Relaxed structures: P6222 NbGe2(0001) on Pm-3m LaPd3(111)

4 cells of NbGe2(0001) on 3 of LaPd3(111), with [2-1-10] along [1-21]; the film is strained by +3.4% and +3.4% in the plane and −1.4% along its normal. The learned potential PET-MAD placed the film on the substrate, for up to three pairs of terminations. DFT then relaxed up to 6 Å on each side of the interface, with the rest of the substrate held and the rest of the film rigid, and the same atoms of each slab alone.

The interface (48 Ge, 15 La, 24 Nb and 45 Pd atoms), relaxed in r2SCAN+rVV10:
132
Lattice="0 10.2481 0 -8.8751 -5.124 0 0 0 38.4" pbc="T T F"
La -2.961 -1.696 7.521
La -5.919 3.428 7.521
La -0.003 3.428 7.521
Pd -7.376 -4.253 7.751
Pd -5.914 -1.72 7.754
Pd -7.417 0.872 7.753
Pd -4.417 0.871 7.751
Pd -1.5 0.872 7.753
Pd -8.873 3.404 7.754
Pd -2.956 3.404 7.754
Pd -4.459 5.996 7.753
Pd -1.459 5.995 7.751
Pd -7.428 -2.541 10.06
Pd -4.402 -2.537 10.062
La -5.916 0.003 10.077
Pd -2.958 -0.033 10.063
La 0.001 0.003 10.077
Pd -7.361 2.587 10.062
Pd -4.469 2.583 10.06
Pd -1.444 2.587 10.062
Pd -5.916 5.091 10.063
La -2.957 5.127 10.077
Pd 0 5.091 10.063
Pd -1.511 7.708 10.06
La -5.917 -3.416 12.48
Pd -7.396 -0.854 12.48
Pd -4.438 -0.854 12.48
Pd -1.479 -0.854 12.48
Pd -5.917 1.708 12.48
La -2.958 1.708 12.48
Pd 0 1.708 12.48
Pd -7.396 4.27 12.48
Pd -4.438 4.27 12.48
Pd -1.479 4.27 12.48
Pd -2.958 6.832 12.48
La 0 6.832 12.48
Pd -1.412 0.813 14.772
Pd -2.986 3.421 14.841
Pd -7.347 -4.215 14.935
Pd -5.912 -1.716 14.905
La -2.962 -1.677 14.938
Pd -7.401 0.851 14.887
Pd -4.401 0.916 14.87
La -5.971 3.45 14.909
Pd -4.434 5.992 14.905
Pd -1.465 5.981 14.89
Pd -0.01 8.489 14.875
La -0.002 3.416 14.977
Pd -2.015 2.098 17.119
La -0.044 10.207 17.122
La -5.769 0.055 17.153
La -2.907 5.046 17.215
Pd -8.725 0.153 17.377
Pd -4.611 2.641 17.381
Pd -5.971 5.218 17.442
Pd -4.436 7.591 17.388
Pd -1.41 7.578 17.387
Pd -7.261 -2.547 17.769
Pd -7.442 2.606 17.842
Pd -2.929 -0.427 18.25
Ge -0.51 3.102 18.84
Ge -5.743 -2.609 19.72
Ge -5.802 2.456 19.666
Ge -0.193 7.843 19.72
Ge -4.481 5.037 19.79
Ge -1.434 5.238 19.841
Nb -7.454 -0.152 19.94
Ge -1.169 0.287 19.869
Nb -3.02 2.434 19.879
Nb -2.952 7.572 19.879
Ge -4.673 -0.024 19.962
Nb -7.306 5.003 19.968
Ge -6.742 -3.837 22.048
Ge -8.151 -1.437 22.042
Ge -2.255 -1.289 22.017
Ge -6.73 1.255 22.045
Nb -5.245 3.76 22.031
Ge -2.236 3.767 22.007
Ge -3.705 1.171 22.087
Ge -8.127 3.704 22.078
Ge -3.7 6.299 22.06
Nb -0.738 6.365 22.08
Nb -5.2 -1.398 22.155
Nb -0.78 1.222 22.206
Ge -8.114 -3.905 24.335
Ge -6.735 -1.353 24.303
Ge -3.671 -1.344 24.309
Ge -8.138 1.229 24.308
Nb -5.217 1.192 24.298
Ge -2.289 1.194 24.344
Ge -6.693 3.749 24.3
Ge -3.702 3.803 24.273
Nb -0.786 3.752 24.294
Ge -2.263 6.309 24.295
Nb -5.194 6.35 24.289
Nb -0.762 8.922 24.292
Ge -5.962 -2.634 26.541
Nb -7.423 -0.072 26.539
Ge -4.444 -0.068 26.539
Ge -1.525 -0.072 26.541
Ge -5.962 2.49 26.541
Nb -2.985 2.49 26.539
Ge -0.007 2.494 26.539
Nb -7.423 5.052 26.539
Ge -4.444 5.056 26.539
Ge -1.525 5.052 26.541
Nb -2.985 7.614 26.539
Ge -0.007 7.618 26.539
Ge -8.123 -1.354 28.745
Ge -6.725 1.21 28.747
Ge -3.686 1.208 28.745
Ge -8.123 3.77 28.745
Ge -2.287 3.772 28.747
Ge -6.725 6.335 28.747
Ge -3.686 6.332 28.745
Ge -2.287 8.896 28.747
Nb -5.208 -1.351 28.757
Nb -0.77 1.211 28.757
Nb -5.208 3.773 28.757
Nb -0.77 6.335 28.757
Nb -5.206 1.216 30.801
Nb -0.768 3.778 30.801
Nb -5.206 6.341 30.801
Nb -0.768 8.902 30.801
Ge -8.105 -3.946 31.013
Ge -3.668 -1.385 31.013
Ge -6.753 -1.302 31.014
Ge -8.105 1.177 31.013
Ge -2.316 1.26 31.014
Ge -3.668 3.74 31.013
Ge -6.753 3.822 31.014
Ge -2.316 6.384 31.014

The strained slab of P6222 NbGe2(0001) alone (48 Ge and 24 Nb atoms), relaxed in r2SCAN+rVV10:
72
Lattice="0 10.2481 0 -8.8751 -5.124 0 0 0 25.6" pbc="T T F"
Ge -5.556 -2.965 7.101
Ge -1.125 -0.399 7.106
Ge -4.832 0.249 7.104
Ge -5.94 2.662 7.134
Ge -0.404 2.826 7.099
Ge -4.46 4.861 7.124
Ge -1.496 5.245 7.122
Ge -0.01 7.442 7.137
Nb -7.571 -0.039 7.394
Nb -3.136 2.519 7.39
Nb -7.259 5.012 7.393
Nb -2.821 7.581 7.391
Ge -6.692 -3.8 9.428
Ge -8.141 -1.472 9.429
Ge -2.255 -1.241 9.431
Ge -3.703 1.092 9.43
Ge -6.655 1.257 9.445
Ge -8.177 3.719 9.447
Ge -2.216 3.822 9.438
Ge -3.742 6.279 9.439
Nb -5.198 -1.355 9.477
Nb -0.759 1.206 9.475
Nb -5.2 3.771 9.551
Nb -0.759 6.33 9.551
Ge -8.138 -3.907 11.69
Ge -6.694 -1.365 11.69
Ge -3.702 -1.346 11.69
Ge -8.113 1.215 11.709
Nb -5.198 1.214 11.705
Ge -2.255 1.197 11.69
Ge -6.719 3.76 11.71
Ge -3.675 3.776 11.707
Nb -0.761 3.776 11.705
Nb -5.197 6.324 11.704
Ge -2.282 6.323 11.707
Nb -0.76 8.886 11.705
Ge -5.956 -2.638 13.938
Nb -7.416 -0.076 13.936
Ge -4.438 -0.072 13.937
Ge -1.518 -0.075 13.938
Ge -5.956 2.487 13.938
Nb -2.979 2.486 13.936
Ge 0 2.49 13.937
Nb -7.416 5.048 13.936
Ge -1.518 5.049 13.938
Ge -4.438 5.052 13.937
Nb -2.979 7.611 13.936
Ge 0 7.614 13.937
Ge -8.117 -1.357 16.143
Ge -6.719 1.207 16.145
Ge -3.679 1.205 16.143
Ge -8.117 3.767 16.143
Ge -2.281 3.769 16.145
Ge -6.719 6.331 16.145
Ge -3.679 6.329 16.143
Ge -2.281 8.893 16.145
Nb -5.201 -1.355 16.155
Nb -0.764 1.207 16.155
Nb -5.201 3.769 16.155
Nb -0.764 6.332 16.155
Nb -5.199 1.213 18.198
Nb -0.762 3.775 18.198
Nb -5.199 6.337 18.198
Nb -0.762 8.899 18.198
Ge -8.099 -3.95 18.41
Ge -3.662 -1.388 18.41
Ge -6.747 -1.305 18.412
Ge -8.099 1.174 18.41
Ge -2.31 1.257 18.412
Ge -3.662 3.736 18.41
Ge -6.747 3.819 18.412
Ge -2.31 6.381 18.412
